Relaxed structures from a DFT study of the bcc Mo(110) / CrB-type ZrAl(001) junction

They can include metastable forms and reference structures, such as a clean host or a free molecule. Learned potentials proposed many of the starting structures, and made any amorphous part.

The stack (26 Al, 70 Mo and 26 Zr atoms), relaxed in r2SCAN under constraints:
122
Lattice="10.1822 0 0 -4.2168 9.3335 0 0 0 34" pbc="T T F"
Mo 6.395 0.333 6.5
Mo 9.003 1 6.5
Mo 1.429 1.667 6.5
Mo 4.037 2.333 6.5
Mo 6.645 3 6.5
Mo -0.929 3.667 6.5
Mo 1.679 4.333 6.5
Mo 4.287 5 6.5
Mo 6.895 5.667 6.5
Mo -0.68 6.333 6.5
Mo 1.928 7 6.5
Mo 4.536 7.667 6.5
Mo -3.038 8.333 6.5
Mo -0.43 9 6.5
Mo 0 0 8.76
Mo 2.608 0.667 8.76
Mo 5.216 1.333 8.76
Mo 7.824 2 8.76
Mo 0.25 2.667 8.76
Mo 2.858 3.333 8.76
Mo 5.466 4 8.76
Mo -2.108 4.667 8.76
Mo 0.5 5.333 8.76
Mo 3.108 6 8.76
Mo 5.716 6.667 8.76
Mo -1.859 7.333 8.76
Mo 0.749 8 8.76
Mo 3.357 8.667 8.76
Mo 6.397 0.338 11.031
Mo 9.001 1.003 11.015
Mo 1.427 1.666 11.013
Mo 4.041 2.333 11.014
Mo 6.647 2.998 11.03
Mo -0.931 3.665 11.03
Mo 1.675 4.334 11.018
Mo 4.287 5 11.013
Mo 6.896 5.666 11.023
Mo -0.682 6.333 11.027
Mo 1.923 6.999 11.023
Mo 4.533 7.668 11.014
Mo -3.036 8.332 11.013
Mo -0.429 9.004 11.026
Mo 2.621 0.676 13.247
Mo 2.865 3.331 13.25
Mo 3.114 5.998 13.246
Mo 5.962 9.329 13.247
Mo 5.218 1.332 13.301
Mo 7.823 1.999 13.316
Mo 0.237 2.676 13.272
Mo 5.46 3.991 13.265
Mo 8.072 4.666 13.299
Mo 0.486 5.307 13.301
Mo 5.713 6.686 13.255
Mo -1.847 7.33 13.29
Mo 0.747 8.003 13.282
Mo 3.365 8.68 13.274
Mo 1.444 1.726 15.414
Mo 4.307 4.988 15.444
Mo 1.968 6.975 15.398
Mo 8.969 0.971 15.498
Mo 1.658 4.369 15.549
Mo 6.89 5.639 15.462
Mo -3.025 8.319 15.481
Mo -0.442 9.072 15.533
Mo 6.393 0.326 15.626
Mo 4.028 2.363 15.573
Mo 6.628 2.963 15.563
Mo -0.727 6.392 15.61
Mo 4.58 7.654 15.568
Mo -0.891 3.63 15.654
Al 0.98 7.856 17.494
Al 7.731 4.562 17.646
Al 3.045 5.865 17.635
Zr 0.443 0.554 17.746
Al 7.874 2.018 17.815
Al 5.129 3.982 17.853
Al -1.474 8.049 17.881
Zr 2.344 2.993 18.04
Zr 6.053 6.72 18.021
Zr 4.93 1.136 18.123
Zr 0.154 5.243 18.055
Zr 3.566 8.595 18.156
Al -1.753 6.513 20.117
Al 6.936 0.983 20.247
Al 5.585 8.509 20.237
Zr 2.418 0.381 20.331
Zr -0.389 2.213 20.258
Al 4.11 2.827 20.279
Zr 6.87 3.992 20.31
Al 1.451 4.533 20.339
Zr 4.05 5.852 20.337
Zr 1.098 7.718 20.307
Zr -0.757 4.8 22.318
Zr 6.517 6.64 22.349
Al -0.882 7.861 22.345
Al 0.462 0.405 22.387
Zr 4.974 1.028 22.377
Al 7.834 2.262 22.372
Al 4.946 4.113 22.406
Al 2.061 5.997 22.398
Zr 3.622 8.506 22.381
Zr 2.122 2.857 22.455
Zr 2.485 0.299 24.488
Al 6.965 0.947 24.488
Zr -0.395 2.166 24.488
Al 4.085 2.813 24.488
Zr 6.907 4.032 24.488
Al 1.205 4.68 24.488
Zr 4.028 5.899 24.488
Al -1.674 6.547 24.488
Zr 1.148 7.766 24.488
Al 5.628 8.413 24.488
Al 0.512 0.405 26.6
Zr 4.992 1.053 26.6
Al 7.814 2.272 26.6
Zr 2.112 2.92 26.6
Al 4.935 4.139 26.6
Zr -0.767 4.786 26.6
Al 2.055 6.005 26.6
Zr 6.535 6.653 26.6
Al -0.825 7.872 26.6
Zr 3.655 8.52 26.6

The stack (26 Al, 70 Mo and 26 Zr atoms), relaxed in r2SCAN under constraints:
122
Lattice="10.1822 0 0 -4.2168 9.3335 0 0 0 34" pbc="T T F"
Mo 6.395 0.333 6.5
Mo 9.003 1 6.5
Mo 1.429 1.667 6.5
Mo 4.037 2.333 6.5
Mo 6.645 3 6.5
Mo -0.929 3.667 6.5
Mo 1.679 4.333 6.5
Mo 4.287 5 6.5
Mo 6.895 5.667 6.5
Mo -0.68 6.333 6.5
Mo 1.928 7 6.5
Mo 4.536 7.667 6.5
Mo -3.038 8.333 6.5
Mo -0.43 9 6.5
Mo 0 0 8.76
Mo 2.608 0.667 8.76
Mo 5.216 1.333 8.76
Mo 7.824 2 8.76
Mo 0.25 2.667 8.76
Mo 2.858 3.333 8.76
Mo 5.466 4 8.76
Mo -2.108 4.667 8.76
Mo 0.5 5.333 8.76
Mo 3.108 6 8.76
Mo 5.716 6.667 8.76
Mo -1.859 7.333 8.76
Mo 0.749 8 8.76
Mo 3.357 8.667 8.76
Mo 6.394 0.333 11.02
Mo 9.005 1.001 11.027
Mo 1.43 1.662 11.029
Mo 4.035 2.333 11.018
Mo 6.646 2.998 11.019
Mo -0.93 3.664 11.019
Mo 1.678 4.331 11.022
Mo 4.283 4.997 11.018
Mo 6.893 5.67 11.014
Mo -0.677 6.332 11.016
Mo 1.93 7.002 11.02
Mo 4.538 7.673 11.025
Mo -3.036 8.336 11.019
Mo -0.432 9 11.023
Mo 5.469 3.991 13.246
Mo 10.174 0.005 13.293
Mo 2.602 0.677 13.285
Mo 5.208 1.319 13.283
Mo 7.808 1.984 13.271
Mo 0.248 2.668 13.29
Mo 2.85 3.313 13.294
Mo -2.11 4.685 13.253
Mo 0.518 5.324 13.271
Mo 3.118 6.003 13.264
Mo 5.719 6.684 13.269
Mo -1.861 7.334 13.266
Mo 0.741 8.01 13.263
Mo 3.359 8.682 13.289
Mo -0.963 3.655 15.417
Mo 4.323 4.957 15.405
Mo 1.993 7.013 15.448
Mo 6.654 2.97 15.466
Mo 6.898 5.637 15.523
Mo -0.734 6.389 15.538
Mo -3.047 8.323 15.497
Mo -0.397 9.008 15.528
Mo 6.395 0.324 15.627
Mo 8.995 0.97 15.571
Mo 1.449 1.678 15.577
Mo 4.011 2.346 15.573
Mo 1.615 4.41 15.618
Mo 4.582 7.659 15.589
Al 3.373 5.932 17.504
Al -0.019 2.69 17.578
Al 5.438 3.917 17.675
Al 0.234 0.171 17.801
Al -1.628 8.067 17.78
Al 7.574 2.083 17.861
Zr -1.704 4.82 17.909
Zr 0.832 6.813 17.899
Zr 4.768 0.928 18.029
Zr 2.57 3.29 18.063
Zr 6.046 6.686 18.143
Zr 3.39 8.589 18.156
Al 0.778 4.717 20.052
Al 6.681 0.99 20.242
Al -1.942 6.621 20.151
Zr 2.167 0.343 20.276
Zr -0.727 2.105 20.271
Al 4.037 2.641 20.282
Zr 6.645 4.005 20.321
Zr 3.656 5.847 20.286
Al 5.33 8.422 20.264
Zr 0.849 7.87 20.454
Zr 1.817 2.936 22.259
Al 1.721 5.952 22.349
Zr 6.239 6.624 22.342
Al 0.225 0.399 22.365
Zr 4.697 0.975 22.421
Al 7.53 2.245 22.38
Al 4.643 4.115 22.368
Zr -1.091 4.765 22.351
Al -1.197 7.863 22.369
Zr 3.351 8.498 22.363
Zr 2.189 0.289 24.467
Al 6.669 0.937 24.467
Zr -0.691 2.156 24.467
Al 3.789 2.804 24.467
Zr 6.611 4.023 24.467
Al 0.909 4.67 24.467
Zr 3.732 5.889 24.467
Al -1.97 6.537 24.467
Zr 0.852 7.756 24.467
Al 5.332 8.404 24.467
Al 0.216 0.396 26.579
Zr 4.696 1.043 26.579
Al 7.518 2.262 26.579
Zr 1.816 2.91 26.579
Al 4.639 4.129 26.579
Zr -1.063 4.777 26.579
Al 1.759 5.996 26.579
Zr 6.239 6.644 26.579
Al -1.121 7.863 26.579
Zr 3.359 8.51 26.579

The stack (26 Al, 70 Mo and 26 Zr atoms), relaxed in r2SCAN under constraints:
122
Lattice="10.1822 0 0 -4.2168 9.3335 0 0 0 34" pbc="T T F"
Mo 6.395 0.333 6.5
Mo 9.003 1 6.5
Mo 1.429 1.667 6.5
Mo 4.037 2.333 6.5
Mo 6.645 3 6.5
Mo -0.929 3.667 6.5
Mo 1.679 4.333 6.5
Mo 4.287 5 6.5
Mo 6.895 5.667 6.5
Mo -0.68 6.333 6.5
Mo 1.928 7 6.5
Mo 4.536 7.667 6.5
Mo -3.038 8.333 6.5
Mo -0.43 9 6.5
Mo 0 0 8.76
Mo 2.608 0.667 8.76
Mo 5.216 1.333 8.76
Mo 7.824 2 8.76
Mo 0.25 2.667 8.76
Mo 2.858 3.333 8.76
Mo 5.466 4 8.76
Mo -2.108 4.667 8.76
Mo 0.5 5.333 8.76
Mo 3.108 6 8.76
Mo 5.716 6.667 8.76
Mo -1.859 7.333 8.76
Mo 0.749 8 8.76
Mo 3.357 8.667 8.76
Mo 6.392 0.333 11.011
Mo 9.006 1 11.018
Mo 1.43 1.669 11.026
Mo 4.033 2.335 11.021
Mo 6.645 2.998 11.017
Mo -0.924 3.665 11.013
Mo 1.677 4.335 11.025
Mo 4.282 4.999 11.025
Mo 6.89 5.664 11.024
Mo -0.678 6.332 11.017
Mo 1.931 7.001 11.019
Mo 4.537 7.664 11.023
Mo -3.035 8.336 11.019
Mo -0.428 9 11.018
Mo 2.597 0.669 13.292
Mo 5.19 1.364 13.263
Mo 7.833 1.996 13.255
Mo 0.263 2.662 13.275
Mo 2.852 3.352 13.319
Mo 5.462 3.988 13.294
Mo -2.105 4.669 13.251
Mo 0.509 5.346 13.277
Mo 3.101 5.995 13.289
Mo 5.719 6.668 13.26
Mo -1.859 7.328 13.262
Mo 0.747 7.984 13.255
Mo 3.361 8.67 13.261
Mo 5.964 9.33 13.286
Mo 6.355 0.394 15.382
Mo -0.851 3.639 15.395
Mo -0.527 8.963 15.448
Mo 6.947 5.724 15.492
Mo 4.557 7.653 15.479
Mo 8.923 1.02 15.61
Mo 1.402 1.656 15.557
Mo 4.064 2.219 15.616
Mo 6.602 3.104 15.563
Mo 1.762 4.299 15.599
Mo 4.292 4.976 15.561
Mo -0.652 6.309 15.586
Mo 1.933 6.994 15.554
Mo -3.071 8.348 15.565
Al 3.207 8.72 17.41
Al -1.896 4.421 17.504
Al -0.042 2.525 17.796
Zr 0.625 8.537 17.796
Al 2.371 0.701 17.881
Al 5.9 4.952 17.886
Al 3.576 6.307 17.871
Zr 6.771 1.898 18.106
Zr 3.482 3.347 18.077
Zr 0.742 5.327 18.101
Zr -2.071 7.116 18.114
Zr 5.68 8.948 18.097
Al 8.753 1.359 20.16
Al 5.579 3.448 20.191
Al 2.807 5.182 20.223
Al -0.072 7.068 20.241
Zr 2.786 8.248 20.222
Zr 4.121 0.841 20.317
Zr 1.308 2.574 20.337
Zr -1.665 4.419 20.289
Al -2.79 8.874 20.292
Zr 5.634 6.48 20.374
Zr 6.657 1.57 22.273
Al 2.171 0.856 22.404
Al -0.712 2.716 22.358
Zr 3.716 3.393 22.379
Al 6.546 4.616 22.359
Zr 0.843 5.254 22.363
Al 3.635 6.497 22.372
Zr -2.016 7.09 22.407
Al 0.822 8.352 22.363
Zr 5.296 8.977 22.366
Zr 4.125 0.784 24.475
Al 8.605 1.432 24.475
Zr 1.245 2.651 24.475
Al 5.725 3.298 24.475
Zr -1.635 4.517 24.475
Al 2.845 5.165 24.475
Zr 5.668 6.384 24.475
Al -0.034 7.032 24.475
Zr 2.788 8.251 24.475
Al -2.914 8.898 24.475
Al 2.152 0.89 26.587
Zr 6.632 1.538 26.587
Al -0.728 2.757 26.587
Zr 3.752 3.405 26.587
Al 6.575 4.624 26.587
Zr 0.873 5.271 26.587
Al 3.695 6.49 26.587
Zr -2.007 7.138 26.587
Al 0.815 8.357 26.587
Zr 5.295 9.005 26.587

The stack (27 Al, 70 Mo and 27 Zr atoms), relaxed in r2SCAN under constraints:
124
Lattice="10.1822 0 0 -4.2168 9.3335 0 0 0 34" pbc="T T F"
Mo 6.395 0.333 6.5
Mo 9.003 1 6.5
Mo 1.429 1.667 6.5
Mo 4.037 2.333 6.5
Mo 6.645 3 6.5
Mo -0.929 3.667 6.5
Mo 1.679 4.333 6.5
Mo 4.287 5 6.5
Mo 6.895 5.667 6.5
Mo -0.68 6.333 6.5
Mo 1.928 7 6.5
Mo 4.536 7.667 6.5
Mo -3.038 8.333 6.5
Mo -0.43 9 6.5
Mo 0 0 8.76
Mo 2.608 0.667 8.76
Mo 5.216 1.333 8.76
Mo 7.824 2 8.76
Mo 0.25 2.667 8.76
Mo 2.858 3.333 8.76
Mo 5.466 4 8.76
Mo -2.108 4.667 8.76
Mo 0.5 5.333 8.76
Mo 3.108 6 8.76
Mo 5.716 6.667 8.76
Mo -1.859 7.333 8.76
Mo 0.749 8 8.76
Mo 3.357 8.667 8.76
Mo 6.393 0.334 11.027
Mo 9.002 0.997 11.019
Mo 1.433 1.667 11.016
Mo 4.04 2.335 11.027
Mo 6.644 2.995 11.026
Mo -0.935 3.665 11.018
Mo 1.681 4.335 11.022
Mo 4.288 4.999 11.018
Mo 6.889 5.664 11.018
Mo -0.678 6.335 11.026
Mo 1.932 7 11.018
Mo 4.532 7.667 11.024
Mo -3.036 8.331 11.021
Mo -0.425 9.001 11.022
Mo 0.249 2.671 13.247
Mo 0.004 0.002 13.264
Mo 2.627 0.67 13.263
Mo 5.226 1.343 13.3
Mo 7.811 1.983 13.292
Mo 2.867 3.338 13.276
Mo 5.447 3.985 13.302
Mo 8.065 4.673 13.261
Mo 0.493 5.332 13.267
Mo 3.101 5.98 13.278
Mo 5.708 6.674 13.263
Mo -1.858 7.333 13.27
Mo 0.769 7.992 13.286
Mo 3.357 8.677 13.283
Mo 1.462 1.669 15.436
Mo -0.969 3.69 15.427
Mo 6.865 5.694 15.436
Mo -0.369 8.951 15.436
Mo 8.992 1.023 15.528
Mo 4.283 4.976 15.543
Mo 1.945 6.973 15.471
Mo 4.531 7.684 15.497
Mo -3.024 8.331 15.54
Mo 6.421 0.322 15.648
Mo 4.047 2.324 15.645
Mo 6.609 2.971 15.605
Mo 1.659 4.307 15.563
Mo -0.669 6.317 15.608
Al 0.233 2.733 17.444
Al 2.759 0.606 17.487
Al 7.88 4.631 17.516
Al 5.623 6.604 17.643
Al 0.788 7.929 17.638
Zr 0.149 0.11 17.895
Al 8.018 2.057 17.909
Al 5.341 4.055 17.933
Zr 2.925 5.924 17.891
Zr -1.928 7.321 18.135
Zr 5.345 1.264 18.266
Zr 3.542 8.565 18.268
Zr 2.716 3.11 18.36
Zr 0.166 5.226 18.426
Zr 3.014 0.385 20.413
Al 7.38 1.137 20.371
Zr 0.141 2.246 20.394
Al 4.684 2.914 20.443
Zr 7.469 4.132 20.368
Zr 4.687 5.92 20.42
Zr 1.576 7.748 20.429
Al 6.398 8.3 20.403
Al 1.919 4.742 20.507
Al -1.114 6.593 20.614
Al 1.066 0.477 22.528
Al 8.377 2.345 22.511
Zr 4.253 8.605 22.453
Zr 5.532 1.112 22.575
Zr 2.696 2.946 22.568
Al 5.537 4.193 22.55
Zr -0.162 4.829 22.55
Al 2.685 6.09 22.563
Zr 7.08 6.682 22.639
Al -0.269 7.974 22.589
Zr 3.075 0.38 24.661
Al 7.555 1.028 24.661
Zr 0.195 2.247 24.661
Al 4.676 2.894 24.661
Zr 7.498 4.113 24.661
Al 1.796 4.761 24.661
Zr 4.618 5.98 24.661
Al -1.084 6.628 24.661
Zr 1.738 7.847 24.661
Al 6.218 8.495 24.661
Al 1.103 0.486 26.773
Zr 5.583 1.134 26.773
Al 8.405 2.353 26.773
Zr 2.703 3.001 26.773
Al 5.525 4.22 26.773
Zr -0.177 4.867 26.773
Al 2.645 6.086 26.773
Zr 7.125 6.734 26.773
Al -0.235 7.953 26.773
Zr 4.246 8.601 26.773

The stack (25 Al, 70 Mo and 25 Zr atoms), relaxed in r2SCAN under constraints:
120
Lattice="10.1822 0 0 -4.2168 9.3335 0 0 0 34" pbc="T T F"
Mo 6.395 0.333 6.5
Mo 9.003 1 6.5
Mo 1.429 1.667 6.5
Mo 4.037 2.333 6.5
Mo 6.645 3 6.5
Mo -0.929 3.667 6.5
Mo 1.679 4.333 6.5
Mo 4.287 5 6.5
Mo 6.895 5.667 6.5
Mo -0.68 6.333 6.5
Mo 1.928 7 6.5
Mo 4.536 7.667 6.5
Mo -3.038 8.333 6.5
Mo -0.43 9 6.5
Mo 0 0 8.76
Mo 2.608 0.667 8.76
Mo 5.216 1.333 8.76
Mo 7.824 2 8.76
Mo 0.25 2.667 8.76
Mo 2.858 3.333 8.76
Mo 5.466 4 8.76
Mo -2.108 4.667 8.76
Mo 0.5 5.333 8.76
Mo 3.108 6 8.76
Mo 5.716 6.667 8.76
Mo -1.859 7.333 8.76
Mo 0.749 8 8.76
Mo 3.357 8.667 8.76
Mo 6.395 0.331 11.009
Mo 9.008 1.003 11.017
Mo 1.426 1.674 11.029
Mo 4.033 2.334 11.016
Mo 6.646 2.999 11.014
Mo -0.927 3.669 11.027
Mo 1.673 4.333 11.024
Mo 4.283 4.997 11.015
Mo 6.898 5.667 11.02
Mo -0.679 6.335 11.022
Mo 1.922 6.999 11.018
Mo 4.538 7.665 11.014
Mo -3.034 8.338 11.021
Mo -0.436 9.006 11.021
Mo 3.104 6.001 13.249
Mo 5.72 6.669 13.249
Mo 3.349 8.667 13.242
Mo 0.004 0.012 13.282
Mo 2.59 0.676 13.295
Mo 5.194 1.342 13.261
Mo 7.831 1.996 13.266
Mo 0.244 2.672 13.312
Mo 2.838 3.347 13.295
Mo 5.474 3.999 13.253
Mo -2.098 4.672 13.273
Mo 0.487 5.346 13.303
Mo -1.859 7.356 13.287
Mo 0.73 8.005 13.26
Mo 6.397 0.256 15.426
Mo 4.101 2.256 15.449
Mo 4.533 7.639 15.446
Mo 8.916 1.013 15.523
Mo 6.629 2.993 15.498
Mo 1.778 4.297 15.514
Mo 4.357 4.958 15.52
Mo 6.887 5.741 15.49
Mo -0.624 6.342 15.543
Mo 1.959 6.953 15.534
Mo -3.069 8.364 15.544
Mo 1.325 1.731 15.646
Mo -1.014 3.774 15.606
Mo -0.477 9.004 15.6
Al 3.491 6.202 17.734
Al 2.186 0.459 17.799
Al -0.6 2.332 17.801
Al 6.302 4.377 17.753
Al 0.767 7.999 17.752
Zr 6.564 1.311 17.916
Zr 3.529 3.133 17.919
Zr 0.709 4.991 17.922
Zr -2.077 6.836 17.906
Zr 5.269 8.723 17.904
Zr 4.064 0.448 20.011
Al 8.56 1.115 19.991
Zr 1.209 2.298 20.041
Al 5.597 3.025 19.975
Zr -1.733 4.177 19.958
Al 2.725 4.896 20.002
Zr 5.548 6.093 20.011
Al -0.13 6.732 20.016
Zr 2.696 7.948 20.008
Al -2.969 8.568 20.019
Al 2.097 0.561 22.12
Zr 6.545 1.229 22.099
Al -0.811 2.457 22.1
Zr 3.658 3.092 22.115
Al 6.494 4.316 22.094
Zr 0.776 4.948 22.125
Al 3.6 6.19 22.116
Zr -2.096 6.801 22.132
Al 0.739 8.045 22.118
Zr 5.21 8.683 22.122
Zr 4.052 0.486 24.218
Al 8.532 1.134 24.218
Zr 1.172 2.353 24.218
Al 5.652 3 24.218
Zr -1.708 4.219 24.218
Al 2.773 4.867 24.218
Zr 5.595 6.086 24.218
Al -0.107 6.734 24.218
Zr 2.715 7.953 24.218
Al -2.987 8.6 24.218
Al 2.079 0.592 26.33
Zr 6.559 1.24 26.33
Al -0.801 2.459 26.33
Zr 3.68 3.107 26.33
Al 6.502 4.326 26.33
Zr 0.8 4.973 26.33
Al 3.622 6.192 26.33
Zr -2.08 6.84 26.33
Al 0.742 8.059 26.33
Zr 5.222 8.707 26.33

The stack (25 Al, 69 Mo and 25 Zr atoms), relaxed in r2SCAN under constraints:
119
Lattice="10.1822 0 0 -4.2168 9.3335 0 0 0 34" pbc="T T F"
Mo 6.395 0.333 6.5
Mo 9.003 1 6.5
Mo 1.429 1.667 6.5
Mo 4.037 2.333 6.5
Mo 6.645 3 6.5
Mo -0.929 3.667 6.5
Mo 1.679 4.333 6.5
Mo 4.287 5 6.5
Mo 6.895 5.667 6.5
Mo -0.68 6.333 6.5
Mo 1.928 7 6.5
Mo 4.536 7.667 6.5
Mo -3.038 8.333 6.5
Mo -0.43 9 6.5
Mo 0 0 8.76
Mo 2.608 0.667 8.76
Mo 5.216 1.333 8.76
Mo 7.824 2 8.76
Mo 0.25 2.667 8.76
Mo 2.858 3.333 8.76
Mo 5.466 4 8.76
Mo -2.108 4.667 8.76
Mo 0.5 5.333 8.76
Mo 3.108 6 8.76
Mo 5.716 6.667 8.76
Mo -1.859 7.333 8.76
Mo 0.749 8 8.76
Mo 3.357 8.667 8.76
Mo 6.39 0.329 11.006
Mo 9.012 1.001 11.008
Mo 1.434 1.668 11.033
Mo 4.035 2.325 11.034
Mo 6.646 2.996 11.006
Mo -0.923 3.669 11.023
Mo 1.681 4.329 11.02
Mo 4.28 4.994 11.021
Mo 6.894 5.672 11.007
Mo -0.672 6.345 11.03
Mo 1.919 7 11.013
Mo 4.532 7.669 11.015
Mo -3.032 8.341 11.02
Mo -0.43 9.008 11.035
Mo 7.818 1.977 13.236
Mo 5.466 3.999 13.225
Mo -2.099 4.669 13.239
Mo 3.084 6.011 13.247
Mo 5.716 6.663 13.226
Mo 3.323 8.665 13.246
Mo 2.595 0.675 13.321
Mo 5.223 1.33 13.332
Mo 0.257 2.672 13.286
Mo 2.843 3.34 13.306
Mo 0.505 5.361 13.282
Mo -1.857 7.353 13.277
Mo 0.752 8.039 13.321
Mo -4.213 9.332 13.266
Mo 8.867 0.947 15.414
Mo 6.871 5.665 15.433
Mo 4.467 7.642 15.409
Mo 4.177 2.251 15.453
Mo 6.754 2.939 15.463
Mo -0.953 3.777 15.479
Mo 1.787 4.333 15.513
Mo 4.351 4.946 15.491
Mo -0.67 6.352 15.511
Mo -3.127 8.344 15.509
Mo 1.9 7.048 15.559
Mo 1.24 1.723 15.666
Mo -0.536 9.043 15.658
Zr 6.224 0.903 17.44
Al 8.975 2.268 17.699
Al 6.013 4.149 17.659
Al 3.243 6.007 17.675
Al 0.445 7.74 17.742
Al 1.936 0.277 17.774
Zr 3.267 2.935 17.877
Zr 0.445 4.779 17.857
Zr -2.351 6.662 17.851
Zr 5.031 8.595 17.884
Al 8.059 0.993 19.846
Al 5.426 2.706 19.832
Zr 3.81 0.24 19.921
Zr 0.836 2.096 19.889
Zr 8.151 4.053 19.92
Al 2.408 4.697 19.931
Zr 5.257 5.845 19.907
Zr 2.399 7.736 19.896
Al -0.413 6.528 19.956
Al -3.228 8.358 19.952
Al 1.784 0.388 22.015
Al 9.045 2.243 21.995
Zr 3.386 2.882 21.98
Al 6.174 4.094 22.003
Zr 0.459 4.733 22.045
Al 3.307 5.987 22.019
Al 0.447 7.833 22.034
Zr 4.889 8.516 21.977
Zr 6.222 1.004 22.059
Zr -2.401 6.586 22.052
Zr 3.745 0.282 24.123
Al 8.225 0.93 24.123
Zr 0.865 2.149 24.123
Al 5.345 2.797 24.123
Zr 8.167 4.016 24.123
Al 2.465 4.663 24.123
Zr 5.287 5.882 24.123
Al -0.415 6.53 24.123
Zr 2.407 7.749 24.123
Al -3.294 8.397 24.123
Al 1.772 0.389 26.234
Zr 6.252 1.036 26.234
Al 9.074 2.255 26.234
Zr 3.372 2.903 26.234
Al 6.194 4.122 26.234
Zr 0.492 4.77 26.234
Al 3.315 5.989 26.234
Zr -2.387 6.636 26.234
Al 0.435 7.855 26.234
Zr 4.915 8.503 26.234

One of the parted halves (70 Mo atoms), relaxed in r2SCAN with the first 28 atoms held:
70
Lattice="10.1822 0 0 -4.2168 9.3335 0 0 0 34" pbc="T T F"
Mo 6.395 0.333 6.5
Mo 9.003 1 6.5
Mo 1.429 1.667 6.5
Mo 4.037 2.333 6.5
Mo 6.645 3 6.5
Mo -0.929 3.667 6.5
Mo 1.679 4.333 6.5
Mo 4.287 5 6.5
Mo 6.895 5.667 6.5
Mo -0.68 6.333 6.5
Mo 1.928 7 6.5
Mo 4.536 7.667 6.5
Mo -3.038 8.333 6.5
Mo -0.43 9 6.5
Mo 0 0 8.76
Mo 2.608 0.667 8.76
Mo 5.216 1.333 8.76
Mo 7.824 2 8.76
Mo 0.25 2.667 8.76
Mo 2.858 3.333 8.76
Mo 5.466 4 8.76
Mo -2.108 4.667 8.76
Mo 0.5 5.333 8.76
Mo 3.108 6 8.76
Mo 5.716 6.667 8.76
Mo -1.859 7.333 8.76
Mo 0.749 8 8.76
Mo 3.357 8.667 8.76
Mo 6.395 0.333 11.019
Mo 9.003 1 11.019
Mo 1.429 1.667 11.018
Mo 4.037 2.333 11.018
Mo 6.645 3 11.018
Mo -0.93 3.667 11.019
Mo 1.678 4.333 11.019
Mo 4.287 5 11.019
Mo 6.895 5.667 11.019
Mo -0.68 6.334 11.018
Mo 1.928 7 11.019
Mo 4.536 7.667 11.018
Mo -3.038 8.333 11.018
Mo -0.43 9 11.019
Mo 0 0 13.283
Mo 2.608 0.666 13.282
Mo 5.216 1.333 13.283
Mo 7.824 2 13.283
Mo 0.25 2.667 13.283
Mo 2.858 3.333 13.283
Mo 5.466 4 13.283
Mo -2.108 4.667 13.282
Mo 0.499 5.334 13.283
Mo 3.107 6 13.283
Mo 5.715 6.667 13.283
Mo -1.859 7.334 13.282
Mo 0.749 8 13.283
Mo 3.357 8.667 13.283
Mo 1.428 1.667 15.45
Mo -0.929 3.666 15.449
Mo 6.894 5.667 15.449
Mo 4.537 7.667 15.45
Mo -0.43 9 15.45
Mo 6.395 0.334 15.45
Mo 9.002 0.999 15.452
Mo 4.037 2.333 15.451
Mo 6.645 3 15.451
Mo 1.679 4.334 15.451
Mo 4.286 4.999 15.45
Mo -0.68 6.333 15.452
Mo 1.928 7 15.45
Mo -3.037 8.334 15.452

One of the parted halves (25 Al and 25 Zr atoms), relaxed in r2SCAN with the first 20 atoms held:
50
Lattice="10.1822 0 0 -4.2168 9.3335 0 0 0 34" pbc="T T F"
Zr 4.052 0.486 24.218
Al 8.532 1.134 24.218
Zr 1.172 2.353 24.218
Al 5.652 3 24.218
Zr -1.708 4.219 24.218
Al 2.773 4.867 24.218
Zr 5.595 6.086 24.218
Al -0.107 6.734 24.218
Zr 2.715 7.953 24.218
Al -2.987 8.6 24.218
Al 2.079 0.592 26.33
Zr 6.559 1.24 26.33
Al -0.801 2.459 26.33
Zr 3.68 3.107 26.33
Al 6.502 4.326 26.33
Zr 0.8 4.973 26.33
Al 3.622 6.192 26.33
Zr -2.08 6.84 26.33
Al 0.742 8.059 26.33
Zr 5.222 8.707 26.33
Al 1.965 0.459 17.792
Al -0.88 2.3 17.795
Al 6.41 4.182 17.792
Al 3.515 6.049 17.794
Al 0.673 7.896 17.791
Zr 6.535 1.198 18.051
Zr 3.649 3.067 18.053
Zr 0.768 4.922 18.05
Zr -2.105 6.804 18.054
Zr 5.187 8.659 18.05
Zr 4.034 0.458 19.934
Zr -1.722 4.194 19.942
Zr 5.577 6.063 19.942
Al 8.529 1.124 20.039
Zr 1.158 2.333 19.952
Al 5.647 2.991 20.036
Al 2.764 4.861 20.04
Al -0.108 6.722 20.037
Zr 2.703 7.932 19.951
Al -2.997 8.595 20.037
Al 2.077 0.582 22.106
Zr 6.54 1.209 22.12
Al -0.808 2.451 22.108
Zr 3.66 3.077 22.119
Al 6.496 4.318 22.105
Zr 0.78 4.942 22.122
Al 3.618 6.183 22.108
Zr -2.099 6.81 22.117
Al 0.734 8.053 22.106
Zr 5.202 8.676 22.122
